Relaxed structures from a DFT study of an adlayer of (CH3)3CN on Mo(110)

They can include metastable forms and reference structures, such as a clean host or a free molecule. Learned potentials proposed many of the starting structures, and made any amorphous part.

A slab (C4H9Mo100N), relaxed in rev-vdW-DF2 with the first 50 atoms held:
114
Lattice="13.6343 0 0 -4.5448 12.8545 0 0 0 25" pbc="T T F"
Mo 0 0 6
Mo 2.727 0 6
Mo 5.454 0 6
Mo 8.181 0 6
Mo 10.907 0 6
Mo -0.909 2.571 6
Mo 1.818 2.571 6
Mo 4.545 2.571 6
Mo 7.272 2.571 6
Mo 9.998 2.571 6
Mo -1.818 5.142 6
Mo 0.909 5.142 6
Mo 3.636 5.142 6
Mo 6.363 5.142 6
Mo 9.089 5.142 6
Mo -2.727 7.713 6
Mo 0 7.713 6
Mo 2.727 7.713 6
Mo 5.454 7.713 6
Mo 8.181 7.713 6
Mo -3.636 10.284 6
Mo -0.909 10.284 6
Mo 1.818 10.284 6
Mo 4.545 10.284 6
Mo 7.272 10.284 6
Mo 0.909 1.286 8.226
Mo 3.636 1.286 8.226
Mo 6.363 1.286 8.226
Mo 9.089 1.286 8.226
Mo 11.816 1.286 8.226
Mo 0 3.856 8.226
Mo 2.727 3.856 8.226
Mo 5.454 3.856 8.226
Mo 8.181 3.856 8.226
Mo 10.907 3.856 8.226
Mo -0.909 6.427 8.226
Mo 1.818 6.427 8.226
Mo 4.545 6.427 8.226
Mo 7.272 6.427 8.226
Mo 9.999 6.427 8.226
Mo -1.818 8.998 8.226
Mo 0.909 8.998 8.226
Mo 3.636 8.998 8.226
Mo 6.363 8.998 8.226
Mo 9.089 8.998 8.226
Mo -2.727 11.569 8.226
Mo 0 11.569 8.226
Mo 2.727 11.569 8.226
Mo 5.454 11.569 8.226
Mo 8.181 11.569 8.226
Mo 11.813 5.121 10.429
Mo 1.836 10.294 10.428
Mo -0.001 0.001 10.456
Mo 8.184 0.004 10.458
Mo 10.908 -0.001 10.46
Mo -0.908 2.57 10.457
Mo 1.82 2.569 10.457
Mo 4.546 2.57 10.454
Mo 7.272 2.57 10.46
Mo 9.996 2.566 10.458
Mo 0.903 5.142 10.47
Mo 3.635 5.142 10.455
Mo 6.364 5.14 10.454
Mo 9.091 5.143 10.459
Mo -2.722 7.707 10.471
Mo -0.003 7.715 10.473
Mo 2.724 7.719 10.47
Mo 5.456 7.712 10.456
Mo 8.182 7.716 10.455
Mo -3.637 10.285 10.45
Mo -0.901 10.281 10.471
Mo 4.546 10.283 10.457
Mo 7.27 10.284 10.456
Mo -1.82 12.852 10.455
Mo 0.909 12.853 10.459
Mo 0.914 1.284 12.591
Mo 3.634 1.29 12.596
Mo 6.368 1.28 12.593
Mo 9.089 1.286 12.598
Mo 11.82 1.287 12.592
Mo 2.736 3.842 12.598
Mo -0.003 3.873 12.598
Mo 5.46 3.852 12.595
Mo 8.187 3.853 12.593
Mo 10.928 3.871 12.58
Mo -0.896 6.43 12.645
Mo 1.896 6.371 12.614
Mo 4.561 6.423 12.597
Mo 7.266 6.427 12.596
Mo 9.991 6.426 12.581
Mo 0.91 8.986 12.644
Mo 3.619 8.995 12.597
Mo 6.366 8.993 12.591
Mo 9.089 8.999 12.595
Mo 2.719 11.544 12.581
Mo -2.728 11.569 12.595
Mo -0.001 11.576 12.581
Mo 5.453 11.565 12.592
Mo 8.18 11.569 12.594
Mo -1.857 9.025 12.656
N -0.488 8.059 13.929
H 0.79 6.16 15.404
H 1.762 7.668 15.429
C -0.397 7.992 15.421
H -1.749 6.284 15.576
H 0.606 9.924 15.594
H -2.56 7.869 15.69
H -1.173 10.014 15.696
C 0.848 7.185 15.813
C -1.655 7.308 15.973
C -0.293 9.416 15.982
H 0.937 7.108 16.908
H -1.607 7.25 17.071
H -0.229 9.389 17.08

A slab (C4H9Mo100N), relaxed in rev-vdW-DF2 with the first 50 atoms held:
114
Lattice="13.6343 0 0 -4.5448 12.8545 0 0 0 25" pbc="T T F"
Mo 0 0 6
Mo 2.727 0 6
Mo 5.454 0 6
Mo 8.181 0 6
Mo 10.907 0 6
Mo -0.909 2.571 6
Mo 1.818 2.571 6
Mo 4.545 2.571 6
Mo 7.272 2.571 6
Mo 9.998 2.571 6
Mo -1.818 5.142 6
Mo 0.909 5.142 6
Mo 3.636 5.142 6
Mo 6.363 5.142 6
Mo 9.089 5.142 6
Mo -2.727 7.713 6
Mo 0 7.713 6
Mo 2.727 7.713 6
Mo 5.454 7.713 6
Mo 8.181 7.713 6
Mo -3.636 10.284 6
Mo -0.909 10.284 6
Mo 1.818 10.284 6
Mo 4.545 10.284 6
Mo 7.272 10.284 6
Mo 0.909 1.286 8.226
Mo 3.636 1.286 8.226
Mo 6.363 1.286 8.226
Mo 9.089 1.286 8.226
Mo 11.816 1.286 8.226
Mo 0 3.856 8.226
Mo 2.727 3.856 8.226
Mo 5.454 3.856 8.226
Mo 8.181 3.856 8.226
Mo 10.907 3.856 8.226
Mo -0.909 6.427 8.226
Mo 1.818 6.427 8.226
Mo 4.545 6.427 8.226
Mo 7.272 6.427 8.226
Mo 9.999 6.427 8.226
Mo -1.818 8.998 8.226
Mo 0.909 8.998 8.226
Mo 3.636 8.998 8.226
Mo 6.363 8.998 8.226
Mo 9.089 8.998 8.226
Mo -2.727 11.569 8.226
Mo 0 11.569 8.226
Mo 2.727 11.569 8.226
Mo 5.454 11.569 8.226
Mo 8.181 11.569 8.226
Mo 9.086 5.121 10.428
Mo -0.891 10.294 10.43
Mo 5.457 0.004 10.458
Mo 8.181 0 10.46
Mo 10.906 0.001 10.456
Mo -0.907 2.569 10.456
Mo 1.82 2.57 10.454
Mo 4.545 2.571 10.459
Mo 7.269 2.566 10.458
Mo 10 2.57 10.458
Mo 0.908 5.143 10.456
Mo 3.637 5.141 10.454
Mo 6.364 5.143 10.459
Mo 11.81 5.142 10.468
Mo -2.729 7.716 10.473
Mo -0.003 7.718 10.47
Mo 2.729 7.712 10.457
Mo 5.455 7.716 10.455
Mo 8.186 7.707 10.471
Mo -3.629 10.281 10.471
Mo 1.82 10.283 10.457
Mo 4.544 10.285 10.455
Mo 7.27 10.285 10.451
Mo -1.818 12.853 10.458
Mo 9.087 12.852 10.455
Mo 0.907 1.291 12.596
Mo 3.641 1.281 12.592
Mo 6.362 1.286 12.598
Mo 9.093 1.288 12.592
Mo 11.823 1.283 12.591
Mo 0.01 3.843 12.597
Mo 2.733 3.853 12.595
Mo 5.46 3.853 12.593
Mo 8.201 3.873 12.581
Mo 10.905 3.873 12.595
Mo -0.83 6.373 12.614
Mo 1.835 6.423 12.598
Mo 4.54 6.427 12.596
Mo 7.265 6.425 12.581
Mo 10.009 6.431 12.643
Mo -1.815 8.986 12.645
Mo 0.893 8.995 12.599
Mo 3.639 8.993 12.591
Mo 6.363 8.999 12.595
Mo -0.007 11.545 12.58
Mo -2.728 11.577 12.58
Mo 2.727 11.565 12.592
Mo 5.454 11.569 12.594
Mo 8.179 11.569 12.596
Mo 9.052 9.028 12.656
N 10.418 8.053 13.927
H -1.088 7.182 15.341
C 10.523 7.996 15.418
H 11.259 5.94 15.482
H -1.705 9.665 15.541
H 8.833 6.629 15.626
H 8.391 8.354 15.721
H -3.421 10.143 15.662
C -2.064 6.946 15.808
C -2.688 9.373 15.949
C 9.157 7.613 16.003
H -1.914 6.925 16.898
H -2.612 9.353 17.047
H 9.21 7.566 17.101

A slab (C4H9Mo100N), relaxed in rev-vdW-DF2 with the first 50 atoms held:
114
Lattice="13.6343 0 0 -4.5448 12.8545 0 0 0 25" pbc="T T F"
Mo 0 0 6
Mo 2.727 0 6
Mo 5.454 0 6
Mo 8.181 0 6
Mo 10.907 0 6
Mo -0.909 2.571 6
Mo 1.818 2.571 6
Mo 4.545 2.571 6
Mo 7.272 2.571 6
Mo 9.998 2.571 6
Mo -1.818 5.142 6
Mo 0.909 5.142 6
Mo 3.636 5.142 6
Mo 6.363 5.142 6
Mo 9.089 5.142 6
Mo -2.727 7.713 6
Mo 0 7.713 6
Mo 2.727 7.713 6
Mo 5.454 7.713 6
Mo 8.181 7.713 6
Mo -3.636 10.284 6
Mo -0.909 10.284 6
Mo 1.818 10.284 6
Mo 4.545 10.284 6
Mo 7.272 10.284 6
Mo 0.909 1.286 8.226
Mo 3.636 1.286 8.226
Mo 6.363 1.286 8.226
Mo 9.089 1.286 8.226
Mo 11.816 1.286 8.226
Mo 0 3.856 8.226
Mo 2.727 3.856 8.226
Mo 5.454 3.856 8.226
Mo 8.181 3.856 8.226
Mo 10.907 3.856 8.226
Mo -0.909 6.427 8.226
Mo 1.818 6.427 8.226
Mo 4.545 6.427 8.226
Mo 7.272 6.427 8.226
Mo 9.999 6.427 8.226
Mo -1.818 8.998 8.226
Mo 0.909 8.998 8.226
Mo 3.636 8.998 8.226
Mo 6.363 8.998 8.226
Mo 9.089 8.998 8.226
Mo -2.727 11.569 8.226
Mo 0 11.569 8.226
Mo 2.727 11.569 8.226
Mo 5.454 11.569 8.226
Mo 8.181 11.569 8.226
Mo 12.707 2.561 10.429
Mo 2.73 7.734 10.429
Mo 0 0.002 10.459
Mo 2.729 0.002 10.455
Mo 5.455 -0.001 10.455
Mo 8.18 0 10.46
Mo 1.811 2.573 10.471
Mo 4.546 2.57 10.45
Mo 7.273 2.57 10.455
Mo 9.997 2.572 10.457
Mo -1.815 5.136 10.47
Mo 0.912 5.139 10.473
Mo 3.631 5.148 10.471
Mo 6.361 5.139 10.455
Mo 9.087 5.143 10.456
Mo -2.726 7.712 10.455
Mo 0.007 7.712 10.469
Mo 5.452 7.712 10.459
Mo 8.179 7.714 10.454
Mo -3.637 10.284 10.454
Mo -0.911 10.285 10.456
Mo 1.817 10.285 10.457
Mo 4.547 10.288 10.458
Mo 7.271 10.284 10.46
Mo 6.359 12.851 10.458
Mo 0.91 1.278 12.581
Mo 3.637 1.286 12.595
Mo 6.363 1.285 12.594
Mo 9.09 1.289 12.592
Mo 11.824 1.31 12.581
Mo -0.001 3.869 12.644
Mo 5.454 3.855 12.595
Mo 8.177 3.861 12.591
Mo 10.924 3.859 12.598
Mo 1.806 6.423 12.645
Mo 4.551 6.429 12.581
Mo 7.277 6.427 12.596
Mo 9.982 6.432 12.597
Mo -0.988 6.482 12.614
Mo -1.827 9.012 12.597
Mo 0.911 8.981 12.597
Mo 3.615 8.982 12.581
Mo 6.356 9.001 12.593
Mo 9.083 9.002 12.595
Mo -2.725 11.564 12.596
Mo -0.006 11.571 12.591
Mo 2.723 11.567 12.592
Mo 5.454 11.568 12.598
Mo 8.175 11.574 12.593
Mo 2.765 3.828 12.656
N 1.397 4.796 13.929
C 1.304 4.857 15.421
H -0.832 5.311 15.412
H 0.229 6.758 15.421
H 0.189 2.985 15.575
H 2.753 6.483 15.595
H 1.959 2.792 15.691
H 3.47 4.852 15.695
C 0.107 5.734 15.814
C 1.112 3.438 15.973
C 2.598 5.461 15.982
H 0.008 5.798 16.908
H 1.04 3.462 17.071
H 2.552 5.51 17.081

A slab (C8H18Mo100N2), relaxed in rev-vdW-DF2 with the first 50 atoms held:
128
Lattice="13.6343 0 0 -4.5448 12.8545 0 0 0 25" pbc="T T F"
Mo 0 0 6
Mo 2.727 0 6
Mo 5.454 0 6
Mo 8.181 0 6
Mo 10.907 0 6
Mo -0.909 2.571 6
Mo 1.818 2.571 6
Mo 4.545 2.571 6
Mo 7.272 2.571 6
Mo 9.998 2.571 6
Mo -1.818 5.142 6
Mo 0.909 5.142 6
Mo 3.636 5.142 6
Mo 6.363 5.142 6
Mo 9.089 5.142 6
Mo -2.727 7.713 6
Mo 0 7.713 6
Mo 2.727 7.713 6
Mo 5.454 7.713 6
Mo 8.181 7.713 6
Mo -3.636 10.284 6
Mo -0.909 10.284 6
Mo 1.818 10.284 6
Mo 4.545 10.284 6
Mo 7.272 10.284 6
Mo 0.909 1.286 8.226
Mo 3.636 1.286 8.226
Mo 6.363 1.286 8.226
Mo 9.089 1.286 8.226
Mo 11.816 1.286 8.226
Mo 0 3.856 8.226
Mo 2.727 3.856 8.226
Mo 5.454 3.856 8.226
Mo 8.181 3.856 8.226
Mo 10.907 3.856 8.226
Mo -0.909 6.427 8.226
Mo 1.818 6.427 8.226
Mo 4.545 6.427 8.226
Mo 7.272 6.427 8.226
Mo 9.999 6.427 8.226
Mo -1.818 8.998 8.226
Mo 0.909 8.998 8.226
Mo 3.636 8.998 8.226
Mo 6.363 8.998 8.226
Mo 9.089 8.998 8.226
Mo -2.727 11.569 8.226
Mo 0 11.569 8.226
Mo 2.727 11.569 8.226
Mo 5.454 11.569 8.226
Mo 8.181 11.569 8.226
Mo 11.814 5.121 10.429
Mo 3.638 5.163 10.429
Mo 1.837 10.293 10.426
Mo 9.07 12.845 10.426
Mo 2.718 0.002 10.468
Mo 8.185 0.004 10.456
Mo 10.906 0 10.46
Mo -0.904 2.563 10.468
Mo 1.823 2.568 10.473
Mo 4.542 2.575 10.469
Mo 7.271 2.567 10.457
Mo 9.994 2.569 10.457
Mo 0.909 5.142 10.483
Mo 6.362 5.14 10.454
Mo 9.09 5.144 10.454
Mo -2.724 7.708 10.469
Mo -0.005 7.716 10.473
Mo 2.722 7.721 10.468
Mo 5.458 7.715 10.457
Mo 8.181 7.717 10.457
Mo -3.637 10.287 10.452
Mo -0.9 10.282 10.468
Mo 4.546 10.284 10.46
Mo 7.267 10.28 10.456
Mo 0.91 12.851 10.452
Mo 0.912 1.294 12.643
Mo 6.367 1.279 12.595
Mo 9.084 1.29 12.597
Mo 11.834 1.29 12.592
Mo -0.077 3.927 12.62
Mo 5.467 3.852 12.58
Mo 8.194 3.852 12.594
Mo 10.908 3.876 12.585
Mo 1.894 6.356 12.621
Mo 4.544 6.408 12.585
Mo 7.259 6.432 12.594
Mo 9.986 6.432 12.58
Mo 0.907 8.989 12.642
Mo 3.618 8.994 12.593
Mo 6.368 8.993 12.597
Mo 9.086 9.005 12.595
Mo 2.717 11.544 12.583
Mo -2.726 11.566 12.582
Mo -0.001 11.572 12.582
Mo 5.454 11.569 12.59
Mo 8.191 11.594 12.583
Mo 3.679 1.261 12.657
Mo 2.719 3.846 12.652
Mo -0.902 6.438 12.651
Mo -1.861 9.023 12.657
N 2.299 2.213 13.932
N -0.482 8.07 13.932
H 0.631 3.795 15.334
H 1.119 6.418 15.332
C 2.212 2.294 15.422
C -0.391 7.989 15.422
H 0.033 2.115 15.505
H 3.149 4.267 15.527
H -1.418 6.063 15.538
H 1.793 8.07 15.497
H 1.668 0.192 15.646
H 0.249 10.065 15.637
H 3.422 0.505 15.726
H 4.295 2.905 15.66
H -2.499 7.476 15.667
H -1.517 9.834 15.729
C 0.824 2.816 15.817
C 0.973 7.406 15.813
C 3.29 3.254 15.944
C 2.432 0.896 16.014
C -1.511 7.082 15.951
C -0.545 9.398 16.011
H 0.753 2.96 16.906
H 1.042 7.261 16.902
H 3.241 3.325 17.042
H -1.462 7.014 17.049
H 2.377 0.933 17.113
H -0.484 9.362 17.11

A slab (C8H18Mo100N2), relaxed in rev-vdW-DF2 with the first 50 atoms held:
128
Lattice="13.6343 0 0 -4.5448 12.8545 0 0 0 25" pbc="T T F"
Mo 0 0 6
Mo 2.727 0 6
Mo 5.454 0 6
Mo 8.181 0 6
Mo 10.907 0 6
Mo -0.909 2.571 6
Mo 1.818 2.571 6
Mo 4.545 2.571 6
Mo 7.272 2.571 6
Mo 9.998 2.571 6
Mo -1.818 5.142 6
Mo 0.909 5.142 6
Mo 3.636 5.142 6
Mo 6.363 5.142 6
Mo 9.089 5.142 6
Mo -2.727 7.713 6
Mo 0 7.713 6
Mo 2.727 7.713 6
Mo 5.454 7.713 6
Mo 8.181 7.713 6
Mo -3.636 10.284 6
Mo -0.909 10.284 6
Mo 1.818 10.284 6
Mo 4.545 10.284 6
Mo 7.272 10.284 6
Mo 0.909 1.286 8.226
Mo 3.636 1.286 8.226
Mo 6.363 1.286 8.226
Mo 9.089 1.286 8.226
Mo 11.816 1.286 8.226
Mo 0 3.856 8.226
Mo 2.727 3.856 8.226
Mo 5.454 3.856 8.226
Mo 8.181 3.856 8.226
Mo 10.907 3.856 8.226
Mo -0.909 6.427 8.226
Mo 1.818 6.427 8.226
Mo 4.545 6.427 8.226
Mo 7.272 6.427 8.226
Mo 9.999 6.427 8.226
Mo -1.818 8.998 8.226
Mo 0.909 8.998 8.226
Mo 3.636 8.998 8.226
Mo 6.363 8.998 8.226
Mo 9.089 8.998 8.226
Mo -2.727 11.569 8.226
Mo 0 11.569 8.226
Mo 2.727 11.569 8.226
Mo 5.454 11.569 8.226
Mo 8.181 11.569 8.226
Mo 5.473 0.009 10.429
Mo 10.91 0.022 10.426
Mo 2.708 7.703 10.429
Mo 10.905 7.691 10.426
Mo 2.732 -0.001 10.469
Mo 13.631 0 10.452
Mo -0.907 2.576 10.456
Mo 1.814 2.57 10.457
Mo 4.543 2.57 10.454
Mo 7.272 2.575 10.457
Mo 9.998 2.572 10.46
Mo -1.817 5.141 10.46
Mo 0.908 5.137 10.457
Mo 3.638 5.143 10.455
Mo 6.366 5.143 10.457
Mo 9.087 5.136 10.456
Mo -0.009 7.714 10.468
Mo 5.449 7.714 10.469
Mo 8.184 7.712 10.452
Mo -3.631 10.275 10.468
Mo -0.914 10.287 10.473
Mo 1.818 10.284 10.483
Mo 4.55 10.28 10.473
Mo 7.267 10.292 10.468
Mo 3.644 12.853 10.468
Mo 0.901 1.287 12.595
Mo 3.627 1.296 12.58
Mo 6.344 1.278 12.585
Mo 9.091 1.267 12.593
Mo 11.796 1.268 12.583
Mo 5.462 3.846 12.594
Mo 0.006 3.853 12.597
Mo 2.718 3.867 12.595
Mo 8.174 3.859 12.597
Mo 10.907 3.856 12.59
Mo -0.911 6.445 12.592
Mo 1.836 6.434 12.585
Mo 4.553 6.417 12.58
Mo 7.279 6.426 12.595
Mo 10.019 6.445 12.583
Mo 1.001 8.95 12.621
Mo -1.81 9.003 12.642
Mo 9.086 8.997 12.582
Mo 2.634 11.617 12.622
Mo 5.445 11.564 12.642
Mo 8.184 11.569 12.582
Mo 3.644 9.009 12.651
Mo 6.401 8.967 12.657
Mo -2.765 11.601 12.656
Mo -0.007 11.558 12.652
N 5.044 9.949 13.933
N -1.409 10.618 13.932
H 0.652 9.603 15.336
H 2.928 10.843 15.334
C 4.942 10.01 15.423
C -1.306 10.56 15.422
H -0.713 8.456 15.503
H 0.211 12.13 15.536
H 4.221 12.074 15.492
H 3.525 8.35 15.55
H -3.085 9.312 15.637
H 6.64 11.367 15.626
H 5.236 7.862 15.675
H 7.071 9.639 15.726
H -3.408 11.064 15.724
H -1.467 12.724 15.665
C -0.333 9.441 15.817
C 3.902 11.069 15.812
C -0.788 11.905 15.95
C 4.509 8.638 15.959
C -2.695 10.274 16.01
C 6.311 10.386 16.006
H -0.175 9.423 16.906
H 3.744 11.086 16.902
H -0.708 11.881 17.047
H 4.433 8.663 17.057
H -2.644 10.231 17.109
H 6.257 10.436 17.105

A slab (C8H18Mo100N2), relaxed in rev-vdW-DF2 with the first 50 atoms held:
128
Lattice="13.6343 0 0 -4.5448 12.8545 0 0 0 25" pbc="T T F"
Mo 0 0 6
Mo 2.727 0 6
Mo 5.454 0 6
Mo 8.181 0 6
Mo 10.907 0 6
Mo -0.909 2.571 6
Mo 1.818 2.571 6
Mo 4.545 2.571 6
Mo 7.272 2.571 6
Mo 9.998 2.571 6
Mo -1.818 5.142 6
Mo 0.909 5.142 6
Mo 3.636 5.142 6
Mo 6.363 5.142 6
Mo 9.089 5.142 6
Mo -2.727 7.713 6
Mo 0 7.713 6
Mo 2.727 7.713 6
Mo 5.454 7.713 6
Mo 8.181 7.713 6
Mo -3.636 10.284 6
Mo -0.909 10.284 6
Mo 1.818 10.284 6
Mo 4.545 10.284 6
Mo 7.272 10.284 6
Mo 0.909 1.286 8.226
Mo 3.636 1.286 8.226
Mo 6.363 1.286 8.226
Mo 9.089 1.286 8.226
Mo 11.816 1.286 8.226
Mo 0 3.856 8.226
Mo 2.727 3.856 8.226
Mo 5.454 3.856 8.226
Mo 8.181 3.856 8.226
Mo 10.907 3.856 8.226
Mo -0.909 6.427 8.226
Mo 1.818 6.427 8.226
Mo 4.545 6.427 8.226
Mo 7.272 6.427 8.226
Mo 9.999 6.427 8.226
Mo -1.818 8.998 8.226
Mo 0.909 8.998 8.226
Mo 3.636 8.998 8.226
Mo 6.363 8.998 8.226
Mo 9.089 8.998 8.226
Mo -2.727 11.569 8.226
Mo 0 11.569 8.226
Mo 2.727 11.569 8.226
Mo 5.454 11.569 8.226
Mo 8.181 11.569 8.226
Mo 0.906 5.12 10.426
Mo 6.344 5.133 10.43
Mo -3.633 10.305 10.426
Mo 4.564 10.293 10.429
Mo 0 0.001 10.46
Mo 2.729 0.005 10.456
Mo 8.179 -0.001 10.454
Mo 10.908 0.005 10.457
Mo 1.819 2.57 10.46
Mo 4.544 2.567 10.457
Mo 7.273 2.572 10.454
Mo 10.002 2.572 10.457
Mo 12.723 2.565 10.456
Mo -1.814 5.141 10.452
Mo 3.627 5.144 10.468
Mo 9.085 5.143 10.469
Mo 0.005 7.705 10.468
Mo 2.722 7.717 10.473
Mo 5.454 7.713 10.483
Mo 8.185 7.709 10.473
Mo 10.903 7.721 10.468
Mo -0.913 10.284 10.452
Mo 1.823 10.283 10.469
Mo 7.281 10.282 10.468
Mo 0.905 12.853 10.457
Mo 0.909 1.286 12.59
Mo 3.642 1.283 12.597
Mo 6.354 1.296 12.594
Mo 9.098 1.275 12.595
Mo 11.81 1.289 12.597
Mo 8.189 3.845 12.58
Mo 0.021 3.874 12.583
Mo 2.725 3.875 12.593
Mo 5.472 3.863 12.585
Mo 10.915 3.854 12.595
Mo -0.912 6.427 12.582
Mo 1.826 6.433 12.643
Mo 4.637 6.38 12.621
Mo -1.815 8.999 12.582
Mo 6.271 9.047 12.619
Mo 9.082 8.992 12.644
Mo -2.748 11.551 12.583
Mo -0.008 11.57 12.595
Mo 2.719 11.579 12.58
Mo 5.435 11.562 12.585
Mo 8.182 11.551 12.592
Mo 7.278 6.439 12.653
Mo 10.037 6.394 12.656
Mo 0.871 9.03 12.657
Mo 3.628 8.988 12.651
N 8.682 7.376 13.933
N 2.229 8.048 13.933
H 4.328 7.115 15.336
C 8.582 7.427 15.423
C 2.332 7.991 15.423
H 6.671 8.476 15.351
H 3.009 5.912 15.499
H 6.989 5.932 15.524
H 3.787 9.618 15.542
H 8.089 9.556 15.516
H 0.604 6.674 15.634
H 10.42 8.582 15.649
H 8.636 5.256 15.652
H 10.656 6.816 15.716
H 0.213 8.412 15.726
H 2.088 10.147 15.668
C 3.35 6.911 15.816
C 7.665 8.588 15.827
C 7.997 6.105 15.941
C 0.956 7.649 16.01
C 9.983 7.638 16.012
C 2.797 9.354 15.953
H 3.507 6.896 16.905
H 7.514 8.608 16.918
H 7.916 6.126 17.038
H 1.009 7.603 17.108
H 9.936 7.67 17.111
H 2.875 9.332 17.051

A slab (C8H18Mo100N2), relaxed in rev-vdW-DF2 with the first 50 atoms held:
128
Lattice="13.6343 0 0 -4.5448 12.8545 0 0 0 25" pbc="T T F"
Mo 0 0 6
Mo 2.727 0 6
Mo 5.454 0 6
Mo 8.181 0 6
Mo 10.907 0 6
Mo -0.909 2.571 6
Mo 1.818 2.571 6
Mo 4.545 2.571 6
Mo 7.272 2.571 6
Mo 9.998 2.571 6
Mo -1.818 5.142 6
Mo 0.909 5.142 6
Mo 3.636 5.142 6
Mo 6.363 5.142 6
Mo 9.089 5.142 6
Mo -2.727 7.713 6
Mo 0 7.713 6
Mo 2.727 7.713 6
Mo 5.454 7.713 6
Mo 8.181 7.713 6
Mo -3.636 10.284 6
Mo -0.909 10.284 6
Mo 1.818 10.284 6
Mo 4.545 10.284 6
Mo 7.272 10.284 6
Mo 0.909 1.286 8.226
Mo 3.636 1.286 8.226
Mo 6.363 1.286 8.226
Mo 9.089 1.286 8.226
Mo 11.816 1.286 8.226
Mo 0 3.856 8.226
Mo 2.727 3.856 8.226
Mo 5.454 3.856 8.226
Mo 8.181 3.856 8.226
Mo 10.907 3.856 8.226
Mo -0.909 6.427 8.226
Mo 1.818 6.427 8.226
Mo 4.545 6.427 8.226
Mo 7.272 6.427 8.226
Mo 9.999 6.427 8.226
Mo -1.818 8.998 8.226
Mo 0.909 8.998 8.226
Mo 3.636 8.998 8.226
Mo 6.363 8.998 8.226
Mo 9.089 8.998 8.226
Mo -2.727 11.569 8.226
Mo 0 11.569 8.226
Mo 2.727 11.569 8.226
Mo 5.454 11.569 8.226
Mo 8.181 11.569 8.226
Mo 10.91 0.021 10.429
Mo 9.109 5.151 10.426
Mo 2.707 7.703 10.426
Mo 0.907 12.834 10.429
Mo 2.727 0.002 10.455
Mo 8.181 0 10.483
Mo -0.905 2.573 10.457
Mo 1.818 2.575 10.457
Mo 4.547 2.567 10.468
Mo 7.266 2.575 10.473
Mo 9.994 2.578 10.468
Mo -1.817 5.142 10.46
Mo 0.904 5.138 10.456
Mo 3.634 5.145 10.452
Mo 6.372 5.14 10.467
Mo -2.722 7.717 10.456
Mo -0.001 7.713 10.46
Mo 5.444 7.714 10.467
Mo 8.182 7.709 10.452
Mo -0.913 10.282 10.457
Mo 1.822 10.276 10.468
Mo 4.55 10.28 10.473
Mo 7.269 10.288 10.469
Mo 9.998 10.28 10.457
Mo -4.545 12.853 10.454
Mo 9.166 1.214 12.621
Mo 0.896 1.29 12.594
Mo 3.624 1.29 12.581
Mo 11.816 1.266 12.585
Mo 8.179 3.846 12.642
Mo 0.005 3.852 12.597
Mo 2.723 3.863 12.595
Mo 10.889 3.852 12.593
Mo -0.909 6.427 12.59
Mo 4.545 6.424 12.582
Mo 7.271 6.431 12.582
Mo 9.989 6.402 12.583
Mo 1.828 6.453 12.583
Mo -1.823 9.003 12.597
Mo 0.927 9.002 12.592
Mo 3.638 9.008 12.642
Mo 9.094 8.992 12.595
Mo -2.714 11.565 12.595
Mo 0 11.589 12.585
Mo 2.65 11.641 12.62
Mo 8.193 11.565 12.58
Mo 6.37 1.298 12.652
Mo 5.411 3.882 12.656
Mo 6.406 8.973 12.656
Mo 5.445 11.558 12.652
N 6.788 2.931 13.933
N 5.027 9.924 13.932
H 8.309 1.215 15.344
H 3.383 11.525 15.34
C 6.879 2.86 15.424
C 4.94 10 15.422
H 9.065 2.834 15.491
H 2.759 9.854 15.505
H 5.91 11.956 15.535
H 5.758 0.988 15.558
H 7.623 4.903 15.619
H 4.362 7.906 15.639
H 4.748 2.454 15.675
H 5.848 4.76 15.72
H 6.121 8.19 15.722
H 7.033 10.575 15.662
C 8.214 2.213 15.816
C 3.561 10.542 15.819
C 6.034 10.94 15.948
C 5.716 2.014 15.963
C 6.798 4.279 16.002
C 5.138 8.596 16.01
H 8.281 2.076 16.907
H 3.492 10.684 16.909
H 5.987 11.007 17.046
H 5.762 1.955 17.061
H 6.863 4.249 17.101
H 5.082 8.63 17.109
